Relaxed structures: amorphous C80H20 at 2.431 g/cm³

A learned potential made each cell by melting and quenching, and DFT then relaxed it at 0 K.

A cell of the glass, at a fixed density (C95H24), relaxed in r2SCAN+rVV10:
119
Lattice="9.2674 0 0 0 9.2674 0 0 0 9.2674" pbc="T T T"
C 2.538 6.219 0.118
C 1.356 8.245 0.189
C 9.118 8.363 0.346
C 1.879 0.351 0.45
H 8.54 1.704 0.444
C 6.513 3.343 0.516
C 3.02 2.437 0.572
C 5.505 2.452 0.646
C 2.697 4.913 0.64
C 5.255 7.615 0.763
C 4.777 8.887 0.798
C 6.485 4.72 1.066
C 2.205 7.304 1.111
H 3.137 7.842 1.28
C 4.275 2.58 1.441
C 0.847 3.408 1.406
C 1.275 1.032 1.473
C 1.859 2.358 1.54
H 7.461 5.026 1.455
C 1.579 4.626 1.669
H 5.465 7.234 1.74
C 8.613 8.781 1.678
C 4.95 0.28 2.033
C 3.065 4.728 2.074
C 4.258 3.863 2.24
C 5.482 4.823 2.186
H 5.054 5.809 2.226
C 7.231 8.715 2.246
C 0.825 5.701 2.286
C 0.183 0.593 2.384
C 9.114 3.115 2.448
C 4.172 1.437 2.451
H 2.242 2.602 2.528
H 3.158 1.124 2.603
C 1.781 6.811 2.551
C 7.983 7.697 2.561
C 6.143 0.251 2.69
C 8.639 1.876 2.779
C 8.917 5.497 2.947
C 8.384 4.177 3.062
C 2.841 5.767 3.117
H 5.785 6.955 3.27
C 8.196 6.633 3.449
C 6.237 1.436 3.48
C 7.367 2.193 3.48
C 7.221 3.649 3.603
C 5.876 4.369 3.638
H 1.856 1.883 3.672
C 4.838 1.989 3.688
C 4.634 3.487 3.663
C 1.332 7.747 3.744
C 0.802 9.242 3.76
H 0.398 7.226 4.023
C 1.801 0.994 4.28
C 5.948 6.787 4.317
C 2.897 5.257 4.403
C 3.555 3.923 4.613
C 7.376 6.659 4.622
C 3.101 0.499 4.697
C 5.627 5.394 4.707
C 9.031 0.04 4.865
C 2.215 7.515 4.898
H 5.414 7.529 4.875
H 8.104 8.756 4.855
C 4.102 1.55 4.972
C 3.124 8.501 5.229
C 3.252 2.797 5.33
C 2.261 6.119 5.535
C 1.335 1.527 5.607
H 7.68 4.38 5.556
C 0.102 0.883 5.858
C 0.787 5.684 5.941
C 5.168 1.172 5.952
H 6.12 3.067 6.021
C 7.64 6.542 5.962
C 2.086 2.579 6.098
H 8.302 2.863 6.1
C 5.397 5.198 6.074
C 4.15 8.253 6.153
C 0.397 4.421 6.306
C 8.24 3.92 6.363
C 9.026 6.664 6.434
C 5.277 9.121 6.383
C 5.996 2.098 6.497
H 8.748 1.044 6.711
C 6.424 6.125 6.822
C 1.398 3.565 6.931
C 4.114 4.852 6.86
C 3.207 6.07 6.862
C 4.21 7.165 6.896
C 6.152 8.463 7.23
H 3.999 2.822 7.441
H 1.924 8.566 7.363
C 0.114 7.458 7.492
H 7.664 0.538 7.643
C 7.494 4.1 7.627
C 5.554 7.162 7.553
C 6.303 2.016 7.864
C 3.988 3.818 7.908
C 6.845 5.232 7.912
C 1.531 7.748 7.984
H 9.094 1.854 8.064
C 2.418 6.545 8.083
C 7.274 8.885 8.056
H 4.205 9.12 8.05
C 1.492 3.62 8.292
C 8.492 8.116 8.422
C 7.277 2.973 8.541
H 4.913 3.845 8.472
C 5.442 1.523 8.831
C 4.333 0.491 8.904
C 8.649 2.4 8.885
C 2.842 3.698 8.936
C 5.597 6.772 8.989
H 6.846 9.244 9.009
C 6.249 5.581 9.14
C 3.006 1.082 9.23
C 0.308 3.57 9.238
H 9.012 4.517 9.228

A cell of the glass, at a fixed density (C95H24), relaxed in r2SCAN+rVV10:
119
Lattice="9.2674 0 0 0 9.2674 0 0 0 9.2674" pbc="T T T"
H 4.738 3.056 0.065
C 0.695 6.571 0.066
C 8.514 8.506 0.137
H 5.981 4.767 0.214
C 1.064 5.152 0.241
C 7.003 5.125 0.278
C 0.872 8.916 0.395
C 7.945 4.08 0.613
C 1.532 7.605 0.609
C 3.464 0.804 0.709
C 4.923 0.764 0.772
C 7.343 2.735 0.865
C 2.275 4.913 1.039
H 6.301 2.785 1.133
H 5.248 9.049 1.125
C 0.398 1.845 1.199
C 0.028 4.42 1.228
H 5.324 1.514 1.441
C 2.673 7.322 1.447
C 2.299 3.625 1.544
C 3.132 5.898 1.491
C 7.898 8.592 1.483
C 1.135 0.518 1.627
H 5.797 6.674 1.568
C 8.203 1.825 1.709
C 0.892 3.175 1.788
C 2.681 0.465 1.927
H 7.686 7.651 1.975
C 4.247 5.349 2.116
C 7.792 0.466 2.153
C 3.321 3.063 2.303
C 5.467 6.109 2.437
C 3.124 8.279 2.36
H 0.668 0.096 2.514
C 9.012 5.338 2.484
C 4.342 3.999 2.596
H 8.199 2.365 2.653
H 5.433 0.68 2.757
C 2.977 1.67 2.913
C 6.378 5.022 2.963
H 1.653 6.175 2.979
C 0.632 6.013 3.234
C 0.91 2.892 3.295
C 7.792 5.147 3.395
H 6.036 7.9 3.383
C 7.355 0.48 3.55
C 5.551 4.015 3.453
H 3.774 1.351 3.57
C 5.275 7.153 3.57
C 3.893 7.906 3.644
C 5.997 0.656 3.657
C 1.75 1.917 3.734
H 7.698 7.285 3.717
H 3.196 4.835 3.974
C 0.004 3.229 4.344
C 8.13 3.977 4.256
C 7.901 6.451 4.387
C 0.178 6.522 4.611
C 4.044 9.06 4.647
C 8.077 0.296 4.722
H 3.349 2.864 4.652
C 3.143 6.977 4.661
C 5.261 0.412 4.807
C 5.828 3.607 4.835
C 3.077 5.53 4.776
C 5.513 6.552 4.944
C 0.888 7.937 4.908
C 1.275 1.352 5.045
C 0.237 0.047 5.114
C 7.16 3.64 5.191
C 2.191 7.885 5.26
C 6.783 6.377 5.393
C 0.335 2.448 5.504
C 4.2 6.228 5.56
C 3.707 2.819 5.658
C 0.73 5.599 5.748
C 2.066 5.257 5.796
C 3.12 8.968 5.792
C 7.322 0.29 5.921
C 4.971 3.325 5.919
C 5.938 0.385 6.039
C 2.239 0.938 6.152
C 7.616 3.264 6.446
H 6.956 5.972 6.382
C 0.155 0.08 6.609
C 3.087 2.039 6.582
C 8.881 2.658 6.668
C 8.124 0.012 7.024
C 3.845 6.046 7.039
C 4.017 8.534 6.984
C 2.58 5.282 7.116
C 5.341 8.945 7.098
C 1.306 0.454 7.194
C 0.233 5.469 7.17
C 5.432 3.303 7.296
H 8.533 4.988 7.268
H 0.689 7.61 7.355
C 6.809 3.316 7.562
H 1.452 3.696 7.844
C 3.632 7.436 7.813
C 3.469 2.083 7.927
C 0.213 6.804 7.864
C 1.371 4.769 7.986
C 8.92 2.428 8.128
C 6.281 8.345 8.052
C 4.508 2.914 8.289
C 4.698 6.5 8.273
H 2.688 7.476 8.347
C 6.096 7.065 8.439
C 7.556 9.145 8.361
C 1.431 0.737 8.598
H 7.213 0.849 8.72
C 7.701 3.021 8.714
C 2.823 1.216 8.883
C 0.472 1.8 8.976
C 8.557 7.052 8.993
H 5.343 0.946 9.061
H 4.412 5.866 9.097
C 7.225 6.352 9.054

A cell of the glass, at a fixed density (C91H22), relaxed in r2SCAN+rVV10:
113
Lattice="9.1328 0 0 0 9.1328 0 0 0 9.1328" pbc="T T T"
C 8.107 1.254 0.042
C 8.831 5.162 0.018
H 5.831 7.336 0.211
C 4.747 7.513 0.216
H 2.029 0.626 0.339
C 4.494 9.055 0.41
C 5.207 4.206 0.498
C 1.68 7.66 0.541
C 5.816 0.607 0.649
C 4.199 5.136 0.575
C 6.555 4.646 0.839
C 1.381 2.782 1.067
C 8.959 6.047 1.123
C 2.11 8.98 1.094
C 4.184 6.463 1.165
C 8.297 1.777 1.286
C 0.697 7.146 1.363
C 3.526 9.115 1.64
C 2.718 2.642 1.725
C 5.973 1.297 1.828
C 0.44 2.159 1.78
H 3.352 3.51 1.797
C 6.9 5.136 2.082
C 1.169 0.095 2.217
C 3.52 1.372 2.198
C 7.287 1.629 2.216
C 8.002 5.943 2.151
C 3.496 6.654 2.297
C 0.36 8.178 2.298
C 4.897 1.576 2.645
H 1.361 4.236 2.621
C 3.74 8.034 2.845
H 7.474 8.453 2.788
C 0.99 1.381 2.94
H 5.779 7.28 2.941
C 2.444 1.975 3.051
C 3.018 5.609 3.279
C 8.411 8.11 3.254
H 6.653 3.668 3.441
H 5.234 4.655 3.368
C 6.319 4.704 3.357
C 8.253 6.653 3.383
C 1.749 4.759 3.486
C 7.594 1.651 3.554
C 5.059 7.695 3.645
H 2.978 8.324 3.576
H 0.96 5.443 3.787
C 5.169 1.861 3.937
C 9.017 1.334 4.095
H 5.521 8.55 4.14
C 2.917 2.693 4.194
C 6.5 1.786 4.391
C 3.709 5.594 4.429
C 8.696 8.926 4.528
C 6.841 5.393 4.561
C 8.124 6.078 4.581
C 4.125 2.418 4.716
C 2.117 3.823 4.719
H 1.334 7.748 4.69
C 4.726 6.623 4.807
H 7.764 8.994 5.097
C 0.014 2.405 5.184
H 2.422 0.709 5.28
C 0.504 8.053 5.337
C 5.984 5.984 5.426
C 2.994 4.774 5.5
C 6.745 2.232 5.689
C 8.842 6.741 5.748
C 1.144 3.215 5.758
C 4.025 7.442 5.835
C 8.048 2.71 5.909
H 5.106 0.191 5.993
C 2.1 5.862 6.026
C 4.415 2.804 6.054
C 0.728 5.707 6.17
C 2.104 0.756 6.319
C 2.801 7.001 6.327
C 4.284 8.696 6.288
C 5.757 2.574 6.529
C 3.779 4.07 6.559
C 6.533 6.6 6.586
C 1.081 8.741 6.575
C 1.877 2.211 6.742
C 0.419 4.358 6.739
H 6.916 0.424 6.816
C 8.205 3.747 6.84
C 7.798 7.03 6.752
C 3.287 2.747 7.099
C 3.201 0.045 7.21
H 4.404 4.702 7.176
C 2.227 7.91 7.28
H 5.818 6.812 7.357
C 0.047 9.033 7.538
H 5.909 8.428 7.652
C 6.834 8.961 7.718
C 6.085 3.1 7.795
C 7.284 3.869 7.836
C 8.05 8.07 7.772
C 0.996 2.141 7.983
C 0.078 1.064 8.237
C 3.972 2.136 8.293
C 0.867 4.6 8.266
C 3.853 0.766 8.388
H 4.389 7.201 8.364
C 1.993 5.555 8.52
C 1.922 7.051 8.467
C 5.097 3.055 8.75
C 1.084 3.218 8.841
H 8.156 7.649 8.783
C 6.877 0.615 8.917
H 2.874 3.79 8.917
C 7.563 4.609 8.999
C 2.998 4.846 9.067

A cell of the glass, at a fixed density (C95H24), relaxed in r2SCAN+rVV10:
119
Lattice="9.2674 0 0 0 9.2674 0 0 0 9.2674" pbc="T T T"
C 5.891 4.254 0.118
C 8.354 4.472 0.31
C 5.8 8.684 0.257
C 3.481 3.851 0.352
C 5.601 5.618 0.38
C 6.783 6.415 0.373
C 3.613 7.43 0.388
H 0.546 2.918 0.533
C 4.868 3.217 0.475
C 8.124 5.874 0.476
C 6.873 7.774 0.506
C 5.962 0.734 0.576
C 1.29 6.574 0.634
C 1.402 0.791 0.721
H 2.762 3.129 0.731
C 4.26 6.073 0.731
C 9.086 6.876 0.697
C 8.258 8.122 0.834
C 0.208 3.876 0.902
C 2.791 0.936 0.974
C 7.335 1.143 0.997
C 3.3 5.153 1.019
C 1.889 5.481 1.198
C 8.375 0.126 1.306
H 3.391 8.001 1.291
H 4.995 3.075 1.558
C 0.339 0.831 1.781
H 7.304 1.934 1.754
H 0.015 1.882 1.921
C 1.122 4.511 1.963
C 3.038 0.88 2.321
H 1.568 2.484 2.532
H 7.45 3.567 2.503
H 1.282 6.955 2.545
H 5.132 4.451 2.642
C 7.251 4.574 2.826
C 1.906 3.429 2.916
C 5.975 5.056 2.905
C 0.777 0.22 3.058
C 3.839 1.766 3.124
H 3.004 5.423 3.128
C 2.142 0.036 3.17
C 8.265 5.408 3.239
C 0.436 5.149 3.267
C 5.703 6.357 3.345
C 3.333 3.056 3.439
C 0.985 6.641 3.553
C 7.977 6.722 3.61
C 6.73 7.284 3.557
C 4.984 1.227 3.688
C 4.453 6.793 3.696
C 5.234 9.111 3.666
C 9.09 7.508 3.83
C 4.202 8.154 3.759
C 6.552 8.668 3.774
C 8.975 8.903 3.812
H 0.44 1.854 3.91
C 2.8 8.31 3.866
C 7.662 0.299 3.974
C 0.994 3.894 4.035
C 3.285 5.976 4.027
C 5.92 2.052 4.315
C 2.214 6.995 4.336
C 7.301 1.681 4.38
C 4.059 3.675 4.477
C 0.314 2.646 4.635
C 5.383 3.264 4.805
H 1.552 4.325 4.823
C 8.136 2.736 4.896
C 3.537 4.902 5.12
H 2.224 2.278 5.434
H 2.031 7.044 5.408
H 1.245 0.13 5.506
C 7.637 3.906 5.524
C 6.251 4.151 5.508
H 2.597 4.705 5.609
C 1.199 2.262 5.832
H 3.994 1.404 5.998
C 8.488 4.944 6.129
C 5.74 5.331 6.051
C 4.37 5.515 6.144
H 4.003 8.936 6.101
C 1.03 0.783 6.348
H 8.247 1.405 6.296
C 7.942 6.235 6.369
C 6.562 6.393 6.422
C 0.54 4.705 6.622
C 4.242 0.566 6.672
C 8.68 7.41 6.703
C 8.859 0.697 6.839
C 1.172 3.448 6.762
C 8.063 8.688 6.813
C 5.961 7.566 6.875
C 6.615 8.837 6.902
C 5.724 0.688 7.024
C 0.765 7.134 7.044
C 1.26 5.856 7.111
C 3.865 6.333 7.131
H 5.179 2.745 7.251
H 7.678 2.813 7.285
C 1.844 0.294 7.617
C 4.744 7.379 7.583
C 2.203 3.406 7.681
C 3.292 0.645 7.837
C 5.775 1.997 7.786
H 2.535 2.424 7.939
C 2.599 5.862 7.87
C 1.491 8.05 7.956
C 7.124 2.565 8.183
C 8.965 1.083 8.274
C 2.856 4.387 8.321
H 0.632 8.23 8.601
C 0.986 0.815 8.722
C 4.626 8.063 8.811
C 7.905 1.594 8.931
C 2.297 7.084 8.878
C 7.152 3.81 9.016
C 3.688 1.106 9.072
C 5.048 1.756 9.172

A cell of the glass, at a fixed density (C91H22), relaxed in r2SCAN+rVV10:
113
Lattice="9.1328 0 0 0 9.1328 0 0 0 9.1328" pbc="T T T"
C 2.137 4.855 0.079
H 1.04 1.549 0.221
C 7.813 2.338 0.212
C 8.584 3.49 0.342
C 8.132 5.826 0.27
C 3.173 7.248 0.417
C 6.289 7.531 0.435
C 6.024 9.002 0.43
C 4.606 0.16 0.527
C 1.917 0.994 0.542
H 1 7.882 0.566
H 6.048 4.187 0.667
C 1.701 7.083 0.744
C 5.376 6.232 0.805
C 3.029 1.917 1.036
C 1.321 4.742 1.168
C 7.749 1.493 1.303
C 4.042 6.477 1.293
H 1.621 0.362 1.389
C 6.885 0.44 1.443
C 0.406 3.615 1.406
C 5.821 4.919 1.443
C 4.155 1.033 1.469
H 4.089 3.718 1.678
C 8.087 5.861 1.728
H 2.664 2.521 1.86
C 1.315 6.128 1.896
H 9.023 7.684 2.239
C 4.637 4.416 2.299
C 6.963 5.348 2.262
C 3.696 5.652 2.347
C 8.327 1.837 2.525
C 0.334 2.688 2.467
C 9.122 6.613 2.493
C 6.791 0.157 2.781
C 4.517 0.713 2.761
H 6.136 3.092 2.9
C 2.354 5.76 2.907
H 0.576 0.383 3.233
H 7.23 7.478 3.237
C 1.349 2.3 3.402
C 5.549 9.043 3.371
C 7.749 0.941 3.508
C 5.319 3.612 3.453
C 6.608 5.617 3.604
C 1.277 1 3.77
H 2.086 2.986 3.791
C 4.002 1.424 3.882
C 8.842 6.48 4
C 1.901 5.316 4.147
C 7.286 6.784 4.077
H 7.739 3.271 4.224
C 4.725 2.521 4.296
C 5.94 4.674 4.292
H 3.82 7.555 4.253
C 0.499 5.218 4.482
H 2.081 7.305 4.56
C 2.006 0.236 4.684
C 3.341 0.439 4.715
H 3.868 4.895 4.69
C 7.979 0.758 4.865
C 5.522 8.717 4.853
C 4.071 8.332 4.992
C 8.361 3.125 5.085
C 0.111 7.558 5.053
C 2.894 4.895 5.154
C 6.776 7.655 5.225
C 1.537 8.021 5.179
C 0.219 4.089 5.345
C 5.414 2.174 5.499
H 4.725 6.232 5.473
C 8.041 8.518 5.462
C 8.41 1.83 5.632
H 3.038 2.708 5.608
C 6.135 4.502 5.669
C 5.534 0.796 5.85
H 0.03 6.881 5.899
C 2.667 3.66 5.969
C 6.044 3.192 6.193
C 1.235 3.519 6.189
C 3.654 7.872 6.331
C 4.234 6.483 6.4
C 6.832 5.329 6.569
C 3.092 5.589 6.574
C 6.654 6.873 6.558
C 2.136 7.823 6.603
C 0.092 1.511 6.768
C 8.32 8.484 6.95
C 1.058 2.459 7.005
H 4.454 4.048 7.103
H 0.98 5.973 7.077
C 5.424 0.382 7.196
C 3.395 4.246 7.181
C 1.978 6.403 7.232
C 0.245 0.236 7.302
C 5.301 6.97 7.339
C 6.775 3.14 7.39
C 4.55 8.329 7.448
C 7.635 7.48 7.502
H 1.913 2.152 7.571
C 7.34 4.447 7.581
C 1.604 8.872 7.571
C 6.119 0.853 8.295
C 6.879 2.087 8.317
H 4.161 2.249 8.338
C 2.412 0.147 8.548
C 2.948 3.894 8.543
C 5.818 6.511 8.607
C 8.165 4.644 8.729
C 2.229 6.278 8.741
C 7.33 6.874 8.801
C 3.708 8.55 8.757
C 3.456 2.736 9.007
